Relaxed surfaces of NiIrSb2 (Pnnm)

Miller indices refer to the conventional cell with roughly a = 5.3 Å, b = 6.9 Å, c = 4.1 Å. A slab's termination, or an adsorbate's site, needn't be the most stable one. Unless it was free, the lattice is the bulk crystal's, which may come from another functional.

A (010) slab (4 Ir, 4 Ni and 8 Sb atoms), relaxed in RPBE:
16
Lattice="4.1434 0 0 0 5.3339 0 0 0 26.9676" pbc="T T F"
Sb 2.072 1.373 7.187
Ni 0 0.01 8.296
Ir 0 2.634 8.405
Sb 2.072 4.131 9.258
Sb 0 1.335 10.66
Ni 2.072 2.654 11.668
Ir 2.072 5.299 11.76
Sb 0 3.902 12.848
Sb 2.072 1.235 14.12
Ir 0 2.632 15.207
Ni 0 5.321 15.3
Sb 2.072 4.002 16.308
Sb 0 1.464 17.71
Ir 2.072 5.301 18.562
Ni 2.072 2.677 18.672
Sb 0 4.039 19.78

A (010) slab with H added as an adsorbate (1 H, 8 Ir, 8 Ni and 16 Sb atoms), relaxed in RPBE with the first 24 atoms held:
33
Lattice="4.1434 5.3339 0 -4.1434 5.3339 0 0 0 26.9676" pbc="T T F"
Sb -2.072 6.706 5.937
Sb 2.072 6.706 5.937
Ni 0 0.01 7.046
Ni 0 5.344 7.046
Ir 0 2.634 7.155
Ir 0 7.968 7.155
Sb -2.072 4.131 8.008
Sb 2.072 4.131 8.008
Sb 0 1.335 9.41
Sb 0 6.669 9.41
Ni -2.072 7.988 10.418
Ni 2.072 7.988 10.418
Ir -2.072 5.299 10.51
Ir 2.072 5.299 10.51
Sb 0 3.902 11.598
Sb 0 9.236 11.598
Sb -2.072 6.569 12.87
Sb 2.072 6.569 12.87
Ir 0 2.632 13.957
Ni 0 5.321 14.05
Ir 0 7.966 13.957
Ni 0 10.655 14.05
Sb -2.072 4.002 15.058
Sb 2.072 4.002 15.058
Sb 0.026 1.452 16.432
Sb -0.027 6.787 16.432
Ir -2.072 5.268 17.327
Ni 2.071 2.7 17.424
Ir 2.071 5.326 17.415
Ni 2.071 7.98 17.54
Sb -0.01 4.02 18.571
H 2.072 6.567 18.578
Sb 0.009 9.354 18.572
